Relaxed structures from a DFT study of interstitial H near the interface of SiO2 on Si(111)

They can include metastable forms and reference structures, such as a clean host or a free molecule. Learned potentials proposed many of the starting structures, and made any amorphous part.

A periodic cell (H13O170Si364, net moment 1 μB), relaxed in HSE06:
547
Lattice="11.5491 13.3358 0 -11.5491 13.3358 0 -0.2515 0.7446 30.4363" pbc="T T T"
Si -2.006 3.619 0.562
Si -2.007 16.953 0.561
Si -0.111 0.285 0.693
Si 0.025 6.902 0.738
Si 3.754 6.932 0.741
Si -5.946 10.337 0.692
Si -1.966 10.26 0.68
Si 1.849 10.278 0.737
Si 5.599 10.336 0.696
Si -3.942 13.544 0.658
Si 7.605 13.544 0.658
Si -0.108 13.617 0.702
Si 0.025 20.234 0.737
Si 3.754 20.263 0.738
Si -1.967 23.598 0.68
Si 1.955 3.458 0.757
Si -7.773 13.731 0.793
Si 3.777 13.73 0.796
Si 1.955 16.789 0.755
Si -5.875 16.934 0.839
Si 5.675 16.935 0.839
Si -3.932 6.856 0.857
Si -3.933 20.19 0.857
Si 1.849 23.607 0.866
Si -0.089 2.507 1.449
Si -3.961 9.171 1.359
Si 7.588 9.17 1.357
Si 1.85 12.522 1.449
Si -3.9 15.801 1.408
Si -0.09 15.842 1.448
Si 7.65 15.801 1.408
Si 1.896 5.724 1.492
Si -1.939 5.803 1.488
Si -7.783 9.143 1.533
Si -0.059 9.138 1.497
Si 3.751 9.152 1.527
Si -9.702 12.531 1.451
Si -5.878 12.526 1.509
Si -2.008 12.474 1.477
Si 5.672 12.525 1.512
Si 9.541 12.476 1.476
Si -1.939 19.137 1.487
Si 1.896 19.056 1.49
Si -0.072 22.465 1.507
Si -5.888 19.154 1.589
Si 5.663 19.155 1.59
Si -7.73 15.839 1.767
Si 3.821 15.84 1.766
Si -0.078 2.494 3.826
Si -1.964 5.801 3.843
Si -0.074 9.141 3.846
Si -3.933 9.158 3.76
Si 7.614 9.158 3.759
Si -9.705 12.505 3.825
Si -2.004 12.48 3.832
Si 1.846 12.498 3.82
Si 9.546 12.481 3.831
Si -3.904 15.807 3.795
Si -0.079 15.829 3.824
Si 7.646 15.807 3.795
Si -1.966 19.135 3.843
Si 1.871 5.776 3.854
Si -7.766 9.145 3.879
Si 3.772 9.151 3.871
Si -5.861 12.497 3.862
Si 5.689 12.497 3.864
Si 1.871 19.11 3.852
Si -5.866 19.158 3.919
Si 5.685 19.157 3.92
Si -0.082 22.471 3.856
Si -7.76 15.823 4.055
Si 3.79 15.823 4.053
Si -3.907 4.697 4.603
Si -2.014 8.04 4.597
Si 1.85 8.016 4.617
Si -5.829 8.055 4.647
Si 5.712 8.059 4.636
Si -7.789 11.382 4.631
Si -3.929 11.364 4.605
Si -0.073 11.373 4.611
Si 3.761 11.382 4.637
Si 7.621 11.364 4.605
Si -1.993 14.704 4.615
Si 9.557 14.704 4.616
Si -3.909 18.032 4.603
Si -2.022 21.371 4.606
Si 1.851 21.351 4.612
Si -0.074 24.708 4.607
Si -0.059 4.696 4.651
Si 3.778 4.721 4.731
Si -9.725 14.704 4.675
Si -5.806 14.701 4.677
Si 1.825 14.699 4.665
Si 5.744 14.701 4.678
Si -0.059 18.031 4.65
Si 3.778 18.057 4.731
Si -3.91 4.706 6.962
Si -0.065 4.703 6.999
Si -2.006 8.039 6.968
Si 1.853 8.027 6.969
Si -5.833 8.051 6.998
Si 5.711 8.053 6.991
Si -7.781 11.377 6.992
Si -3.921 11.362 6.967
Si -0.078 11.372 6.968
Si 3.768 11.377 6.996
Si 7.629 11.362 6.967
Si -9.718 14.699 7.027
Si -5.823 14.697 7.019
Si -1.997 14.704 6.976
Si 1.831 14.695 7.02
Si 5.727 14.697 7.02
Si 9.552 14.704 6.976
Si -3.911 18.041 6.962
Si -0.065 18.038 6.997
Si -2.01 21.372 6.975
Si 1.853 21.362 6.965
Si -0.079 24.707 6.966
Si 3.779 4.714 7.056
Si 3.779 18.049 7.055
Si 1.838 23.585 7.748
Si -0.093 0.245 7.79
Si -1.996 3.593 7.755
Si 1.849 3.591 7.796
Si -3.92 6.925 7.777
Si -0.073 6.933 7.76
Si 3.783 6.944 7.779
Si 1.837 10.25 7.751
Si -5.847 10.273 7.773
Si -1.996 10.26 7.765
Si 5.703 10.273 7.774
Si -7.77 13.598 7.788
Si -3.906 13.576 7.774
Si -0.092 13.581 7.789
Si 3.779 13.599 7.787
Si 7.643 13.575 7.774
Si -5.823 16.93 7.766
Si -1.996 16.929 7.754
Si 1.849 16.924 7.791
Si 5.726 16.931 7.765
Si -3.926 20.26 7.777
Si -0.073 20.268 7.758
Si 3.783 20.279 7.779
Si -1.996 23.595 7.765
Si -1.997 3.599 10.103
Si 1.851 3.594 10.139
Si -3.923 6.93 10.14
Si -0.062 6.934 10.118
Si 3.782 6.932 10.123
Si 1.83 10.242 10.104
Si -5.845 10.27 10.129
Si -1.994 10.264 10.13
Si 5.704 10.27 10.13
Si -3.916 13.576 10.123
Si -0.098 13.58 10.145
Si 7.632 13.576 10.123
Si 11.451 13.579 10.145
Si -5.817 16.93 10.108
Si -1.997 16.935 10.102
Si 1.851 16.928 10.135
Si 5.732 16.93 10.107
Si -3.926 20.266 10.14
Si -0.061 20.269 10.117
Si 3.782 20.267 10.122
Si -1.994 23.6 10.13
Si 1.83 23.577 10.102
Si -7.772 13.599 10.152
Si 3.777 13.599 10.152
Si -0.088 2.481 10.887
Si -1.982 5.826 10.887
Si 1.864 5.818 10.914
Si -0.087 9.14 10.944
Si -7.782 9.156 10.876
Si -3.914 9.162 10.915
Si 3.768 9.157 10.878
Si -9.71 12.457 10.882
Si -5.84 12.484 10.934
Si 1.839 12.458 10.883
Si 5.708 12.484 10.934
Si -7.747 15.849 10.89
Si -3.901 15.799 10.886
Si -0.088 15.817 10.886
Si 3.803 15.849 10.889
Si 7.649 15.799 10.886
Si -5.856 19.14 10.912
Si 5.695 19.141 10.91
Si -1.984 19.162 10.884
Si 1.864 19.151 10.91
Si -3.915 22.498 10.915
Si -0.086 22.476 10.942
Si -2.02 12.475 10.961
Si 9.529 12.475 10.961
Si -0.083 2.484 13.227
Si -1.967 5.831 13.232
Si 3.76 9.153 13.216
Si -9.72 12.442 13.225
Si 1.829 12.442 13.226
Si -3.887 15.795 13.232
Si -0.083 15.82 13.226
Si 7.662 15.795 13.232
Si -7.732 15.877 13.234
Si 3.817 15.877 13.234
Si -1.967 19.166 13.23
Si 3.76 22.488 13.213
Si 1.876 5.816 13.273
Si -0.101 9.131 13.321
Si -3.911 9.166 13.275
Si -5.844 12.487 13.297
Si -2.046 12.484 13.333
Si 5.704 12.486 13.298
Si 9.502 12.484 13.333
Si -5.863 19.129 13.27
Si 1.876 19.15 13.269
Si 5.687 19.129 13.268
Si -3.912 22.502 13.275
Si -0.101 22.466 13.319
Si -9.662 14.705 13.834
Si 1.887 14.706 13.834
Si -3.885 4.694 13.93
Si -5.855 8.043 13.94
Si 5.694 8.043 13.942
Si -3.885 18.03 13.93
Si -0.053 4.701 14.02
Si 1.866 8.035 14.049
Si -7.782 11.357 14.018
Si 3.767 11.357 14.021
Si -5.831 14.738 14.021
Si 5.718 14.738 14.021
Si -0.054 18.037 14.019
Si 1.866 21.369 14.044
Si -2.037 8.012 14.13
Si -0.119 11.371 14.065
Si -1.975 14.721 14.111
Si 9.574 14.721 14.112
Si -2.037 21.348 14.129
Si -0.119 24.706 14.064
Si -3.96 11.354 14.181
Si 7.588 11.354 14.182
Si -7.78 18.063 14.181
Si 3.769 18.063 14.179
Si -9.622 14.682 16.115
Si 1.927 14.682 16.115
Si -3.86 17.994 16.242
Si 7.69 17.994 16.243
Si -5.86 8.041 16.255
Si 5.689 8.041 16.256
Si -0.021 4.711 16.366
Si 1.876 8.037 16.401
Si -7.814 11.344 16.361
Si 3.734 11.344 16.365
Si -0.179 11.364 16.421
Si -5.835 14.749 16.364
Si 5.714 14.749 16.364
Si -0.021 18.047 16.364
Si 1.876 21.371 16.395
Si -0.179 24.698 16.421
Si -2.076 7.948 16.526
Si -1.945 14.744 16.502
Si 9.604 14.744 16.503
Si -2.076 21.283 16.523
Si -4.007 11.333 16.599
Si 7.542 11.333 16.599
Si -7.78 18.072 16.625
Si 3.769 18.072 16.623
Si -7.752 13.584 17.021
Si 3.797 13.585 17.022
Si 1.816 3.451 17.145
Si -4.102 6.79 17.149
Si 1.763 10.275 17.09
Si -11.479 13.624 17.056
Si 0.07 13.625 17.056
Si 1.816 16.787 17.145
Si -4.102 20.126 17.149
Si 1.764 23.609 17.081
Si -1.934 3.68 17.231
Si -0.041 6.926 17.166
Si -3.938 13.643 17.165
Si 7.61 13.643 17.165
Si -5.751 16.981 17.152
Si -1.934 17.016 17.23
Si 5.798 16.981 17.152
Si -0.041 20.262 17.164
Si 3.851 7.055 17.301
Si -5.995 10.155 17.265
Si -2.065 10.169 17.303
Si 5.554 10.155 17.267
Si 3.851 20.391 17.299
Si -2.066 23.503 17.301
H -7.809 13.617 18.499
H 3.741 13.62 18.5
O -10.999 13.795 18.633
O 0.55 13.796 18.633
O 1.526 2.995 18.721
O -4.642 6.47 18.699
O 1.647 10.308 18.721
O 1.527 16.331 18.721
O -4.64 19.806 18.699
O 1.655 23.637 18.712
O -4.116 13.859 18.789
O 7.43 13.861 18.79
O -5.412 17.219 18.758
O 6.135 17.219 18.758
O -1.821 3.915 18.868
O 4.137 7.45 18.903
O -6.305 9.852 18.877
O 5.245 9.852 18.879
O -1.819 17.25 18.867
O 4.135 20.786 18.9
O -2.015 23.297 18.948
O -2.011 9.967 18.95
Si 0.172 6.824 19.496
Si -10.348 14.969 19.539
Si 1.202 14.969 19.539
Si 0.173 20.16 19.494
Si -4.987 18.514 19.644
Si 6.559 18.514 19.644
Si -7.008 8.732 19.845
Si 4.541 8.732 19.848
H 1.215 5.843 19.871
H 1.218 19.181 19.869
O -1.287 6.273 20.038
O -1.285 19.608 20.037
O 0.609 8.285 20.102
Si 1.617 9.563 20.144
O -3.575 11.683 20.106
O 7.974 11.683 20.101
O 0.61 21.622 20.1
Si 1.62 22.899 20.137
Si -2.026 4.827 20.202
Si -3.518 13.29 20.159
Si 8.029 13.289 20.158
Si -2.024 18.162 20.201
O -2.005 13.794 20.343
O 9.541 13.797 20.344
O -9.004 14.436 20.258
O 2.545 14.436 20.259
Si -2.649 10.389 20.373
Si -2.65 23.724 20.371
O -3.618 4.917 20.451
O 3.145 9.198 20.514
O -3.616 18.253 20.451
O 3.146 22.533 20.514
O 0.133 1.904 20.713
O 0.134 15.238 20.714
O -6.232 18.714 20.672
O 5.314 18.714 20.671
O -3.561 9.245 21.045
O -3.562 22.583 21.05
O -6.014 8.498 21.125
O 5.535 8.499 21.128
O 1.117 10.647 21.22
O 1.118 23.992 21.203
O -1.494 10.72 21.429
O -4.347 13.829 21.398
O 7.199 13.821 21.4
Si -0.905 14.23 21.432
Si 10.643 14.232 21.431
O -1.493 24.058 21.422
O -1.42 4.159 21.521
O -6.783 14.731 21.546
O 4.764 14.727 21.547
O -1.416 17.493 21.519
Si -8.379 14.803 21.693
Si 3.168 14.802 21.695
O -0.152 12.899 21.938
O -0.153 26.237 21.937
Si -4.833 9.157 22.042
Si 6.715 9.158 22.046
Si -0.117 11.289 22.018
Si -0.114 24.626 22.007
O -8.833 16.297 22.129
O 2.716 16.297 22.131
Si -6.357 18.845 22.281
Si 5.189 18.845 22.28
Si -5.518 14.219 22.393
Si 6.029 14.216 22.394
O 1.395 6.829 22.592
O -5.235 10.618 22.608
O 6.31 10.617 22.615
O -1.525 15.116 22.643
O 10.024 15.117 22.644
O 1.391 20.162 22.591
O -4.913 6.088 22.678
O -4.909 19.423 22.68
O 3.945 6.44 22.763
O -8.9 13.778 22.84
O 2.645 13.778 22.842
O 3.942 19.776 22.762
Si -1.118 3.346 22.867
Si -1.117 16.68 22.865
H 0.615 7.238 22.966
H 0.612 20.573 22.964
O -6.429 17.439 23.073
O 5.118 17.439 23.072
O 0.423 3.437 23.241
O 0.423 16.771 23.242
O -5.96 12.973 23.286
O 5.585 12.973 23.291
O -4.434 8.397 23.435
O -4.957 15.34 23.392
O 6.592 15.34 23.388
O -4.434 21.732 23.438
Si 1.986 3.39 23.516
O 0.012 10.834 23.548
Si 1.986 16.725 23.518
O 0.023 24.16 23.532
Si 2.555 6.343 23.612
Si 2.552 19.679 23.612
Si -5.505 11.563 23.883
Si 6.041 11.564 23.889
Si -4.519 6.889 24.007
Si -4.517 20.224 24.009
O -1.86 4.008 24.123
O 2.446 4.808 24.066
Si 5.987 16.612 24.148
O -1.861 17.344 24.12
O 2.444 18.145 24.068
Si -5.56 16.613 24.151
Si -9.278 14.042 24.4
Si 2.268 14.042 24.402
O -3.122 6.322 24.627
O -9.205 15.631 24.648
O -3.121 19.657 24.631
O -10.793 13.596 24.669
O 0.753 13.598 24.674
O 2.343 15.631 24.651
O -6.733 11.05 24.79
O 4.818 11.053 24.803
O -4.328 17.396 24.806
O 7.219 17.397 24.802
O -4.218 11.749 24.862
O 7.329 11.752 24.866
H -1.689 13.101 24.891
H 9.852 13.129 24.875
O 2.37 7.144 25.017
Si 0.72 10.579 24.963
O 2.299 10.877 24.952
O 2.367 20.482 25.015
Si 0.713 23.918 24.957
O 2.292 24.219 24.965
Si -2.907 4.758 25.063
Si -2.904 18.092 25.064
O -5.74 19.964 25.059
O 5.808 19.967 25.058
O 0.583 9.018 25.3
O -8.239 13.248 25.346
O 3.306 13.247 25.349
O 0.58 22.358 25.301
O -6.529 16.199 25.373
O 5.02 16.196 25.37
Si -8 11.665 25.578
Si 3.544 11.664 25.583
Si -0.434 13.062 25.637
Si -0.443 26.41 25.623
O 0.01 11.546 26.043
O -0.023 24.885 26.018
Si 1.469 7.932 26.099
Si 1.467 21.272 26.098
Si -4.01 11.973 26.455
Si 7.53 11.978 26.46
O -2.464 4.648 26.614
O -2.453 17.979 26.613
Si -5.812 19.612 26.642
Si 5.735 19.612 26.64
O -4.04 13.537 26.849
O 7.509 13.543 26.849
O -2.608 11.3 26.908
O 8.929 11.302 26.914
O 10.972 13.975 26.944
Si -6.458 16.598 26.936
Si 5.088 16.596 26.933
O 0.341 7.131 26.966
O -0.574 13.963 26.957
O -5.75 18.052 27.038
O 5.794 18.051 27.034
O 0.34 20.471 26.966
O -4.51 7.03 27.174
O 2.466 8.583 27.196
O -7.768 11.454 27.168
O 3.758 11.452 27.176
O -4.509 20.37 27.173
O 2.466 21.921 27.195
O 4.367 6.807 27.274
O -5.177 11.241 27.265
O 6.356 11.257 27.269
O 4.364 20.142 27.271
O -7.908 16.666 27.615
O 3.637 16.66 27.611
O -5.628 15.471 27.725
O 5.919 15.472 27.725
O -0.618 3.158 27.796
O -0.918 9.372 27.8
O -3.061 15.742 27.802
O 8.485 15.747 27.808
O -0.613 16.483 27.806
O -0.922 22.712 27.8
Si -2.131 3.71 27.892
O -9.981 15.135 27.928
O 1.573 15.115 27.936
Si -2.126 17.039 27.893
Si -0.028 1.669 28.042
Si 3.758 8.083 28.029
O -6.667 9.23 28.034
O 4.88 9.234 28.033
Si -6.527 10.832 28.004
Si 5.008 10.838 28.007
Si -4.247 14.688 27.963
Si 7.3 14.691 27.965
Si 3.757 21.418 28.028
O -2.078 7.051 28.099
Si -0.641 7.787 28.081
Si -2.237 10.272 28.096
Si -0.023 14.994 28.051
O -2.079 20.39 28.099
Si -0.643 21.126 28.081
Si -2.242 23.609 28.099
Si -3.574 7.629 28.305
O -3.475 9.237 28.257
Si -3.575 20.965 28.307
O -3.479 22.574 28.265
H -9.829 12.378 28.403
H 1.059 25.376 28.446
Si -8.859 15.984 28.712
Si 2.694 15.975 28.713
O -2.325 4.423 29.338
O -2.325 17.755 29.337
O -0.461 1.099 29.489
O 0.007 7.615 29.543
O 3.386 7.684 29.536
O -2.075 11.096 29.472
O -6.473 11.351 29.522
O 5.064 11.351 29.527
O -4.235 14.082 29.456
O 7.31 14.082 29.457
O -0.451 14.417 29.496
O 0.006 20.955 29.542
O 3.385 21.016 29.534
O -2.072 24.434 29.473
O 1.993 3.824 29.601
O -8.047 14.915 29.632
O 3.513 14.916 29.636
O 1.992 17.151 29.599
O -4.259 7.227 29.692
H 1.613 10.984 29.682
O -4.261 20.559 29.693
H -6.287 17.694 29.796
H 5.265 17.696 29.795
